Relaxed structures from a DFT study of a regular Si-Si bond near the interface of nitrided SiO2 on Si(001)

They can include metastable forms and reference structures, such as a clean host or a free molecule. Learned potentials proposed many of the starting structures, and made any amorphous part.

A reaction's end (H8N10O79Si169), relaxed in r2SCAN:
266
Lattice="12.1738 0 0 0 12.1738 0 0.1774 0.0424 29.7856" pbc="T T T"
O 0.749 5.765 0.128
O 4.863 9.84 0.165
O 7.216 2.59 0.304
Si 10.697 11.714 0.333
Si 1.613 0.284 0.367
Si 4.035 5.377 0.549
Si 8.766 3.043 0.556
O 1.289 3.405 0.639
Si 10.768 7.874 0.591
Si 6.36 10.357 0.611
Si 5.783 1.911 0.665
Si 8.488 6.992 0.728
Si 3.416 9.273 0.72
Si 0.076 6.335 1.555
Si 9.793 1.254 1.732
Si 1.413 2.204 1.746
Si 10.946 9.869 1.807
Si 4.856 3.66 1.901
Si 8.614 4.96 1.884
Si 3.758 7.285 1.872
Si 7.35 8.639 1.906
Si 6.106 0.032 1.999
Si 2.421 10.932 1.965
Si 11.645 1.838 3.099
Si 10.562 5.438 3.089
Si 1.841 6.752 3.12
Si 8.029 0.613 3.216
Si 3.08 2.967 3.249
Si 6.74 4.321 3.196
Si 5.557 7.914 3.242
Si 9.169 9.282 3.245
Si 0.597 10.299 3.244
Si 4.243 11.639 3.298
Si 9.86 7.325 4.445
Si 0.038 0.024 4.529
Si 7.382 2.473 4.531
Si 11.058 3.647 4.521
Si 2.432 4.881 4.484
Si 6.151 6.103 4.599
Si 1.256 8.503 4.584
Si 4.901 9.758 4.568
Si 3.704 1.244 4.687
Si 8.582 11.026 4.659
Si 5.577 1.861 5.947
Si 9.21 3.079 5.889
Si 0.665 4.276 5.912
Si 4.272 5.487 5.88
Si 8.03 6.721 5.867
Si 11.606 7.916 5.917
Si 3.09 9.133 5.927
Si 6.727 10.379 5.938
Si 1.84 0.62 5.952
Si 10.433 11.612 5.959
Si 6.146 0.024 7.304
Si 9.809 1.269 7.285
Si 1.266 2.469 7.292
Si 4.92 3.691 7.276
Si 8.606 4.908 7.261
Si 0.05 6.1 7.277
Si 3.697 7.301 7.276
Si 7.379 8.533 7.253
Si 11.026 9.752 7.283
Si 2.476 10.957 7.286
Si 7.988 0.63 8.636
Si 3.098 3.071 8.646
Si 6.757 4.316 8.62
Si 10.412 5.515 8.648
Si 1.874 6.707 8.647
Si 5.543 7.915 8.616
Si 9.19 9.149 8.632
Si 4.306 11.583 8.637
Si 11.622 1.871 8.656
Si 0.673 10.339 8.657
Si 0.067 0.016 9.979
Si 3.692 1.234 9.989
Si 7.373 2.472 9.96
Si 11.034 3.705 10.006
Si 2.512 4.904 10.024
Si 6.158 6.125 10.02
Si 9.793 7.336 10.018
Si 1.265 8.514 10.033
Si 4.909 9.74 9.981
Si 8.588 10.97 9.991
Si 5.538 1.857 11.297
Si 9.196 3.096 11.321
Si 6.744 10.345 11.322
Si 10.429 11.572 11.333
Si 1.877 0.61 11.362
Si 0.688 4.29 11.38
Si 4.333 5.545 11.401
Si 7.98 6.723 11.399
Si 11.604 7.934 11.404
Si 3.092 9.134 11.383
Si 9.843 1.263 12.62
Si 6.107 12.184 12.623
Si 1.318 2.449 12.714
Si 4.992 3.681 12.678
Si 8.595 4.875 12.746
Si 7.349 8.558 12.743
Si 2.428 10.945 12.743
Si 12.221 6.097 12.754
Si 3.721 7.37 12.816
Si 11.003 9.782 12.759
Si 7.975 0.659 13.863
Si 11.652 1.821 14.037
Si 3.195 3.063 14.018
Si 4.293 11.552 14.011
Si 6.778 4.251 14.112
Si 10.426 5.413 14.131
Si 1.836 6.756 14.13
Si 9.164 9.193 14.099
Si 5.575 7.983 14.193
Si 0.614 10.371 14.195
Si 3.792 1.217 15.35
Si 8.556 11.139 15.326
Si 7.434 2.37 15.364
Si 2.543 4.877 15.35
Si 9.793 7.293 15.366
Si 12.185 0.067 15.534
Si 11.059 3.563 15.501
Si 6.174 6.051 15.494
Si 4.97 9.891 15.544
Si 1.185 8.536 15.593
Si 5.773 1.288 16.615
Si 10.128 0.028 16.734
Si 1.902 0.916 16.69
Si 9.384 2.407 16.696
Si 0.918 3.886 16.681
Si 4.182 5.838 16.726
Si 7.939 6.98 16.719
Si 6.629 11.23 16.69
Si 3.192 8.906 16.797
Si 11.378 8.077 16.877
H 10.794 9.446 16.939
O 3.719 7.375 17.033
O 7.255 8.494 17.015
O 1.532 2.444 17.195
H 5.576 1.846 17.98
O 0.711 4.828 18.001
O 2.303 12.172 18.002
O 8.979 3.234 18.104
O 4.228 5.181 18.226
N 9.949 11.324 18.264
N 3.009 9.506 18.44
O 0.404 10.476 18.401
N 7.171 10.807 18.362
Si 7.037 9.102 18.519
Si 1.948 10.807 18.811
N 11.57 1.778 18.885
H 11.771 2.769 18.9
H 0.295 1.328 19.01
Si 8.407 6.687 19.016
O 5.563 8.724 19.027
Si 8.461 11.661 19.108
Si 11.185 7.465 19.23
Si 11.182 10.556 19.223
O 8.198 1.094 19.306
O 8.126 8.278 19.418
Si 8.367 2.701 19.508
O 7.145 5.831 19.537
Si 0.847 5.241 19.557
Si 4.067 8.752 19.607
Si 3.81 5.608 19.74
N 9.945 6.205 19.678
O 0.438 6.809 19.701
H 11.083 1.601 19.753
O 6.893 3.282 19.907
O 3.697 7.21 19.953
O 2.345 4.992 20.096
N 10.946 8.999 20.06
O 11.887 4.394 20.352
O 1.968 11.064 20.406
O 11.323 11.633 20.448
Si 6.543 4.735 20.549
O 8.724 11.139 20.629
Si 10.347 4.819 20.726
O 4.947 4.942 20.687
N 9.392 3.301 20.798
O 4.043 9.641 20.969
Si 10.049 11.635 21.454
Si 2.908 10.592 21.635
Si 10.71 8.987 21.798
O 7.343 4.999 21.938
O 9.829 0.893 22.074
Si 9.303 2.394 22.311
O 10.449 5.345 22.277
O 9.411 8.145 22.256
O 3.46 11.954 22.303
O 10.424 10.456 22.463
O 12.026 8.462 22.588
O 2.146 9.715 22.745
O 7.842 2.227 23.031
O 5.835 0.508 23.08
O 10.379 2.998 23.34
Si 7.041 5.633 23.394
Si 10.977 4.481 23.549
O 5.445 5.499 23.472
Si 4.297 0.323 23.559
O 0.412 4.44 23.608
O 7.41 7.201 23.565
Si 0.937 9.106 23.607
Si 8.728 8.142 23.738
Si 6.979 1.22 23.985
O 2.892 5.23 23.997
O 3.846 1.778 24.152
O 8.382 9.628 24.315
O 7.793 4.76 24.535
O 7.91 0.058 24.563
Si 4.364 5.423 24.638
O 1.427 7.914 24.582
O 0.358 10.273 24.552
Si 1.566 4.637 24.712
H 9.644 7.503 24.675
O 4.147 11.4 24.741
O 10.372 5.014 24.944
O 10.278 11.445 25.085
O 6.18 1.954 25.233
Si 8.725 10.981 25.155
Si 4.622 2.457 25.438
O 1.867 3.289 25.545
O 4.651 4.079 25.501
O 4.508 6.789 25.491
Si 8.963 4.621 25.653
Si 11.655 10.911 25.735
O 1.101 5.655 25.855
Si 0.891 7.227 25.948
O 5.351 9.388 25.886
Si 4.351 10.652 26.143
O 11.492 7.434 26.211
O 9.034 3.12 26.255
Si 5.252 7.86 26.457
O 0.35 12.045 26.485
O 2.97 10.007 26.713
O 8.357 10.752 26.71
O 6.728 7.353 26.795
N 3.765 2.038 26.895
O 8.69 5.632 26.862
O 11.251 9.871 26.897
Si 2.281 2.927 27.072
O 1.681 7.787 27.227
O 9.207 8.181 27.243
O 4.853 11.744 27.249
Si 10.804 8.392 27.312
O 10.79 1.476 27.473
Si 8.134 7 27.486
Si 9.386 2.251 27.586
O 1.145 2.015 27.732
Si 2.856 8.74 27.73
Si 12.238 0.835 27.759
H 7.259 1.332 27.796
O 4.282 7.952 27.755
N 8.225 1.035 27.859
Si 4.206 0.842 28.046
O 2.334 4.24 28.046
Si 8.439 11.536 28.125
O 9.536 3.303 28.83
O 11.338 8.079 28.791
O 9.861 11.316 28.896
O 2.944 0.408 28.967
O 5.343 1.479 29.006
O 7.293 10.838 29.027
O 7.923 6.795 29.061
H 5.119 5.618 29.172
O 2.554 9.185 29.24
N 0.21 0.099 29.342
Si 2.092 4.695 29.602

A reaction's end (H8N10O79Si169), relaxed in r2SCAN:
266
Lattice="12.1738 0 0 0 12.1738 0 0.1774 0.0424 29.7856" pbc="T T T"
O 0.752 5.767 0.125
O 4.864 9.843 0.162
O 7.222 2.588 0.302
Si 10.7 11.715 0.334
Si 1.617 0.283 0.368
Si 4.041 5.377 0.546
Si 8.771 3.044 0.556
O 1.295 3.408 0.64
Si 10.772 7.879 0.597
Si 6.363 10.36 0.603
Si 5.788 1.909 0.661
Si 8.493 6.991 0.732
Si 3.418 9.274 0.719
Si 0.082 6.336 1.554
Si 9.798 1.253 1.732
Si 1.419 2.204 1.744
Si 10.947 9.871 1.812
Si 4.862 3.659 1.897
Si 8.62 4.958 1.886
Si 3.764 7.285 1.869
Si 7.354 8.641 1.902
Si 6.11 0.03 1.996
Si 2.424 10.93 1.965
Si 11.652 1.833 3.097
Si 10.571 5.432 3.087
Si 1.847 6.747 3.119
Si 8.034 0.606 3.212
Si 3.089 2.962 3.245
Si 6.747 4.314 3.194
Si 5.565 7.91 3.239
Si 9.171 9.277 3.247
Si 0.602 10.294 3.245
Si 4.248 11.631 3.295
Si 9.868 7.318 4.444
Si 0.044 0.018 4.527
Si 7.388 2.465 4.527
Si 11.068 3.639 4.519
Si 2.441 4.875 4.481
Si 6.159 6.096 4.596
Si 1.261 8.497 4.583
Si 4.906 9.75 4.566
Si 3.71 1.236 4.68
Si 8.585 11.02 4.659
Si 1.848 0.613 5.947
Si 5.584 1.845 5.939
Si 9.219 3.066 5.884
Si 0.676 4.264 5.91
Si 4.282 5.477 5.876
Si 8.039 6.709 5.864
Si 11.615 7.905 5.92
Si 3.096 9.124 5.925
Si 6.731 10.369 5.938
Si 10.439 11.602 5.957
Si 7.388 8.521 7.249
Si 6.15 0.014 7.304
Si 9.816 1.256 7.283
Si 1.275 2.457 7.293
Si 4.926 3.671 7.264
Si 8.614 4.893 7.255
Si 0.062 6.085 7.277
Si 3.705 7.291 7.272
Si 11.032 9.742 7.283
Si 2.486 10.953 7.279
Si 7.996 0.613 8.633
Si 3.112 3.053 8.645
Si 6.763 4.285 8.603
Si 10.423 5.494 8.643
Si 1.891 6.685 8.647
Si 5.553 7.903 8.611
Si 9.196 9.136 8.632
Si 0.685 10.334 8.647
Si 4.309 11.575 8.639
Si 11.63 1.856 8.655
Si 3.7 1.222 10.001
Si 7.383 2.451 9.958
Si 11.041 3.687 10.008
Si 2.527 4.877 10.03
Si 6.151 6.09 9.99
Si 9.8 7.315 10.007
Si 1.286 8.508 10.01
Si 4.927 9.733 9.976
Si 8.595 10.957 9.995
Si 0.075 12.177 9.979
Si 5.555 1.836 11.305
Si 9.204 3.071 11.325
Si 6.753 10.34 11.334
Si 10.439 11.56 11.335
Si 1.877 0.604 11.371
Si 0.697 4.265 11.382
Si 4.354 5.51 11.408
Si 7.97 6.67 11.355
Si 11.627 7.929 11.369
Si 3.113 9.113 11.366
Si 9.856 1.245 12.634
Si 1.307 2.432 12.748
Si 5.027 3.65 12.701
Si 8.589 4.851 12.736
Si 0.076 6.105 12.715
Si 7.324 8.488 12.685
Si 11.016 9.756 12.74
Si 2.454 10.923 12.718
Si 6.133 12.184 12.659
Si 3.731 7.345 12.804
Si 8.012 0.653 13.915
Si 3.212 3.039 14.02
Si 9.149 9.075 14.004
Si 4.294 11.544 14.017
Si 11.624 1.823 14.091
Si 10.444 5.441 14.055
Si 1.854 6.729 14.121
Si 6.821 4.196 14.158
Si 5.578 7.945 14.184
Si 0.648 10.341 14.159
Si 8.447 10.944 15.211
Si 2.583 4.859 15.346
Si 3.79 1.202 15.372
Si 9.788 7.254 15.36
Si 7.552 2.352 15.482
Si 11.084 3.678 15.467
Si 6.182 6.023 15.501
Si 4.95 9.857 15.527
Si 12.221 12.19 15.511
Si 1.195 8.51 15.575
H 9.492 0.933 16.543
Si 5.798 1.27 16.615
Si 10.148 11.714 16.552
Si 1.89 0.921 16.734
Si 0.94 3.896 16.661
Si 4.197 5.825 16.742
Si 7.931 6.963 16.724
Si 6.593 11.194 16.665
Si 3.184 8.887 16.795
Si 11.386 8.05 16.855
H 10.816 9.43 16.87
Si 9.507 2.778 16.952
O 3.723 7.362 17.039
O 7.273 8.493 17.008
O 1.512 2.448 17.214
H 5.572 1.752 18.004
N 10.8 2.129 17.969
O 0.738 4.879 17.952
O 2.299 12.172 18.032
O 8.606 3.593 18.129
O 4.227 5.176 18.247
N 9.943 11.253 18.227
N 7.171 10.812 18.332
N 3.005 9.505 18.431
O 0.401 10.454 18.389
H 10.702 1.275 18.501
Si 7.041 9.102 18.512
H 11.257 2.81 18.566
Si 1.94 10.799 18.819
Si 8.373 6.661 19.019
O 5.56 8.732 19.009
Si 8.452 11.711 19.043
O 8.214 1.172 19.146
Si 11.163 7.464 19.231
Si 11.185 10.546 19.218
O 8.107 8.261 19.421
Si 8.256 2.784 19.503
Si 0.826 5.226 19.525
O 7.124 5.799 19.566
Si 4.065 8.757 19.597
N 9.927 6.209 19.661
O 0.402 6.789 19.713
Si 3.784 5.618 19.752
O 3.676 7.222 19.944
O 6.788 3.243 20.051
O 2.317 4.995 20.093
N 10.946 9.006 20.061
O 11.848 4.332 20.248
O 1.941 11.021 20.42
O 11.298 11.714 20.361
Si 6.495 4.744 20.61
O 8.706 11.245 20.581
Si 10.335 4.809 20.684
O 4.904 4.984 20.737
N 9.341 3.328 20.772
O 4.051 9.647 20.959
Si 10.048 11.703 21.4
Si 2.908 10.576 21.639
Si 10.706 9.018 21.794
O 7.324 5.037 21.977
O 9.825 0.931 22.072
O 10.494 5.356 22.223
Si 9.274 2.424 22.287
O 9.406 8.183 22.262
O 3.454 11.944 22.302
O 10.427 10.511 22.397
O 12.014 8.497 22.595
O 2.167 9.69 22.757
O 7.814 2.247 23.01
O 5.831 0.497 23.086
O 10.34 3.034 23.321
Si 7.029 5.668 23.432
Si 10.973 4.501 23.52
O 5.432 5.553 23.502
Si 4.291 0.314 23.559
O 0.406 4.428 23.604
O 7.42 7.231 23.601
Si 0.939 9.113 23.615
Si 8.734 8.178 23.748
Si 6.972 1.235 23.976
O 2.877 5.243 24.011
O 3.839 1.768 24.153
O 8.384 9.669 24.304
O 0.374 10.295 24.55
O 7.928 0.097 24.561
O 7.769 4.782 24.569
O 1.403 7.913 24.593
Si 1.552 4.635 24.716
Si 4.345 5.435 24.657
H 9.666 7.556 24.681
O 4.139 11.388 24.74
O 10.357 5.057 24.902
Si 8.737 11.016 25.149
O 10.293 11.464 25.075
O 6.174 1.964 25.227
Si 4.615 2.456 25.433
O 1.863 3.289 25.548
O 4.639 4.078 25.494
O 4.48 6.786 25.536
Si 8.973 4.646 25.651
Si 11.665 10.927 25.731
O 1.069 5.648 25.856
O 5.349 9.382 25.895
Si 0.878 7.222 25.96
Si 4.346 10.646 26.144
O 11.482 7.437 26.235
O 9.064 3.145 26.253
Si 5.249 7.859 26.479
O 0.36 12.056 26.488
O 2.965 9.999 26.716
O 8.367 10.777 26.702
O 6.728 7.346 26.803
N 3.764 2.038 26.895
O 8.725 5.657 26.865
O 11.253 9.883 26.887
Si 2.283 2.93 27.074
O 1.69 7.769 27.232
O 4.848 11.742 27.245
O 9.199 8.208 27.263
Si 10.799 8.412 27.322
O 10.796 1.482 27.475
Si 8.139 7.011 27.494
Si 9.397 2.267 27.584
O 1.15 2.022 27.744
Si 2.853 8.736 27.738
Si 12.243 0.841 27.764
H 7.266 1.352 27.794
O 4.288 7.964 27.783
N 8.232 1.053 27.853
Si 4.207 0.842 28.044
O 2.339 4.246 28.044
Si 8.442 11.553 28.121
O 9.543 3.312 28.833
O 11.341 8.109 28.8
O 9.862 11.325 28.896
O 2.948 0.405 28.968
O 5.348 1.477 29.002
O 7.293 10.851 29.019
O 7.926 6.792 29.066
H 5.124 5.616 29.169
O 2.546 9.187 29.245
N 0.213 0.1 29.344
Si 2.097 4.698 29.601

A reaction's end (H8N10O79Si169), relaxed in r2SCAN:
266
Lattice="12.1738 0 0 0 12.1738 0 0.1774 0.0424 29.7856" pbc="T T T"
O 0.748 5.764 0.128
O 4.862 9.84 0.165
O 7.216 2.589 0.304
Si 10.697 11.714 0.333
Si 1.613 0.284 0.367
Si 4.035 5.377 0.549
Si 8.766 3.043 0.556
O 1.289 3.405 0.639
Si 10.768 7.874 0.591
Si 6.36 10.357 0.611
Si 5.783 1.91 0.665
Si 8.487 6.992 0.728
Si 3.416 9.273 0.72
Si 0.076 6.336 1.555
Si 9.793 1.254 1.732
Si 1.413 2.204 1.746
Si 10.946 9.869 1.807
Si 4.856 3.66 1.901
Si 8.614 4.96 1.883
Si 3.758 7.285 1.872
Si 7.35 8.639 1.906
Si 6.106 0.032 1.999
Si 2.421 10.932 1.965
Si 11.645 1.838 3.099
Si 10.562 5.438 3.088
Si 1.841 6.752 3.12
Si 8.029 0.613 3.216
Si 3.08 2.967 3.249
Si 6.74 4.321 3.196
Si 5.557 7.914 3.242
Si 9.169 9.282 3.245
Si 0.597 10.299 3.244
Si 4.243 11.639 3.297
Si 9.86 7.325 4.444
Si 0.039 0.024 4.529
Si 7.382 2.473 4.531
Si 11.058 3.647 4.52
Si 2.432 4.881 4.484
Si 6.151 6.103 4.599
Si 1.256 8.503 4.584
Si 4.901 9.758 4.568
Si 3.704 1.244 4.687
Si 8.583 11.026 4.659
Si 5.578 1.861 5.947
Si 9.21 3.079 5.889
Si 0.665 4.276 5.912
Si 4.273 5.487 5.88
Si 8.03 6.721 5.867
Si 11.607 7.916 5.917
Si 3.09 9.133 5.927
Si 6.727 10.379 5.938
Si 1.84 0.62 5.952
Si 10.433 11.612 5.959
Si 6.146 0.024 7.304
Si 9.809 1.269 7.285
Si 1.266 2.469 7.292
Si 4.921 3.691 7.276
Si 8.606 4.909 7.261
Si 0.05 6.1 7.277
Si 3.697 7.301 7.276
Si 7.379 8.533 7.253
Si 11.026 9.752 7.283
Si 2.477 10.957 7.286
Si 7.989 0.63 8.636
Si 3.099 3.071 8.646
Si 6.757 4.316 8.62
Si 10.413 5.515 8.648
Si 1.875 6.707 8.647
Si 5.543 7.915 8.616
Si 9.19 9.15 8.632
Si 4.306 11.583 8.637
Si 11.623 1.871 8.656
Si 0.674 10.339 8.657
Si 0.067 0.016 9.979
Si 3.693 1.234 9.989
Si 7.374 2.472 9.96
Si 11.035 3.706 10.006
Si 2.512 4.904 10.024
Si 6.159 6.125 10.02
Si 9.793 7.337 10.018
Si 1.265 8.514 10.033
Si 4.91 9.74 9.981
Si 8.588 10.97 9.991
Si 5.538 1.857 11.297
Si 9.197 3.096 11.321
Si 6.744 10.346 11.322
Si 10.43 11.573 11.333
Si 1.878 0.61 11.362
Si 0.688 4.291 11.38
Si 4.333 5.546 11.401
Si 7.98 6.723 11.399
Si 11.605 7.935 11.404
Si 3.092 9.134 11.383
Si 9.843 1.263 12.62
Si 6.107 12.184 12.624
Si 1.318 2.449 12.713
Si 4.993 3.681 12.678
Si 8.596 4.875 12.746
Si 7.35 8.558 12.743
Si 2.429 10.945 12.743
Si 12.221 6.097 12.754
Si 3.722 7.37 12.816
Si 11.003 9.782 12.76
Si 7.975 0.66 13.863
Si 11.653 1.821 14.037
Si 3.196 3.063 14.018
Si 4.293 11.553 14.011
Si 6.779 4.252 14.112
Si 10.426 5.413 14.131
Si 1.836 6.756 14.129
Si 9.165 9.193 14.099
Si 5.575 7.984 14.194
Si 0.614 10.372 14.194
Si 3.792 1.217 15.35
Si 2.543 4.877 15.35
Si 8.556 11.139 15.326
Si 7.434 2.37 15.364
Si 9.794 7.293 15.367
Si 12.186 0.067 15.534
Si 11.059 3.563 15.501
Si 6.174 6.052 15.494
Si 4.97 9.892 15.544
Si 1.186 8.536 15.592
Si 5.774 1.289 16.614
Si 10.128 0.029 16.735
Si 1.902 0.917 16.69
Si 9.384 2.407 16.696
Si 0.918 3.886 16.681
Si 4.182 5.838 16.726
Si 7.939 6.981 16.719
Si 6.629 11.23 16.69
Si 3.193 8.906 16.797
Si 11.379 8.078 16.877
H 10.796 9.447 16.94
O 3.719 7.376 17.033
O 7.255 8.495 17.015
O 1.533 2.445 17.195
H 5.577 1.847 17.979
O 0.712 4.829 18
O 2.303 12.173 18.002
O 8.98 3.234 18.105
O 4.227 5.181 18.226
N 9.949 11.324 18.264
N 3.009 9.506 18.44
O 0.404 10.476 18.4
N 7.171 10.807 18.362
Si 7.037 9.103 18.519
Si 1.948 10.807 18.811
N 11.573 1.777 18.886
H 11.771 2.768 18.908
H 0.299 1.329 19.016
Si 8.407 6.687 19.016
O 5.563 8.724 19.027
Si 8.461 11.661 19.108
Si 11.185 7.465 19.23
Si 11.182 10.556 19.222
O 8.199 1.094 19.306
O 8.125 8.278 19.418
Si 8.367 2.701 19.508
O 7.145 5.831 19.538
Si 0.847 5.241 19.557
Si 4.067 8.752 19.607
Si 3.81 5.609 19.74
N 9.945 6.205 19.679
O 0.437 6.809 19.702
H 11.082 1.594 19.751
O 6.893 3.282 19.907
O 3.698 7.21 19.953
O 2.345 4.993 20.097
N 10.946 8.999 20.059
O 11.887 4.394 20.351
O 1.966 11.063 20.406
O 11.323 11.633 20.448
Si 6.542 4.734 20.549
O 8.724 11.139 20.629
Si 10.347 4.819 20.726
O 4.947 4.942 20.687
N 9.392 3.302 20.798
O 4.042 9.641 20.969
Si 10.048 11.635 21.454
Si 2.907 10.592 21.634
Si 10.711 8.987 21.798
O 7.342 4.998 21.939
O 9.829 0.893 22.074
Si 9.303 2.394 22.311
O 10.449 5.346 22.277
O 9.412 8.145 22.256
O 3.46 11.954 22.302
O 10.423 10.456 22.463
O 12.026 8.462 22.587
O 2.146 9.716 22.746
O 7.842 2.227 23.031
O 5.834 0.508 23.08
O 10.378 2.998 23.341
Si 7.04 5.633 23.394
Si 10.976 4.481 23.549
O 5.444 5.5 23.472
Si 4.296 0.324 23.558
O 0.412 4.44 23.607
O 7.41 7.201 23.564
Si 0.937 9.106 23.607
Si 8.728 8.142 23.738
Si 6.979 1.22 23.986
O 2.892 5.23 23.998
O 3.846 1.778 24.152
O 8.381 9.628 24.314
O 7.791 4.761 24.536
O 7.91 0.058 24.562
Si 4.363 5.423 24.638
O 1.427 7.914 24.582
O 0.357 10.273 24.553
Si 1.566 4.637 24.712
H 9.644 7.502 24.675
O 4.146 11.4 24.741
O 10.371 5.014 24.944
O 10.278 11.444 25.085
O 6.179 1.953 25.234
Si 8.725 10.981 25.155
Si 4.622 2.457 25.438
O 1.867 3.289 25.545
O 4.651 4.079 25.5
O 4.508 6.788 25.492
Si 8.963 4.621 25.653
Si 11.654 10.911 25.735
O 1.099 5.655 25.855
Si 0.891 7.227 25.948
O 5.35 9.388 25.885
Si 4.351 10.652 26.142
O 11.492 7.436 26.211
O 9.034 3.12 26.255
Si 5.252 7.86 26.457
O 0.349 12.046 26.484
O 2.97 10.006 26.713
O 8.356 10.752 26.71
O 6.729 7.354 26.794
N 3.764 2.038 26.895
O 8.691 5.633 26.862
O 11.251 9.872 26.898
Si 2.281 2.927 27.072
O 1.682 7.786 27.227
O 9.207 8.181 27.244
O 4.852 11.744 27.248
Si 10.804 8.392 27.312
O 10.79 1.476 27.472
Si 8.134 7.001 27.486
Si 9.386 2.251 27.586
O 1.145 2.015 27.731
Si 2.856 8.74 27.73
Si 12.238 0.835 27.759
H 7.259 1.332 27.796
O 4.283 7.953 27.756
N 8.225 1.035 27.858
Si 4.206 0.842 28.046
O 2.333 4.24 28.045
Si 8.438 11.536 28.125
O 9.536 3.303 28.83
O 11.338 8.079 28.791
O 9.861 11.317 28.896
O 2.943 0.408 28.967
O 5.343 1.479 29.006
O 7.292 10.838 29.027
O 7.923 6.796 29.061
H 5.119 5.617 29.172
O 2.554 9.185 29.24
N 0.21 0.099 29.342
Si 2.092 4.695 29.602
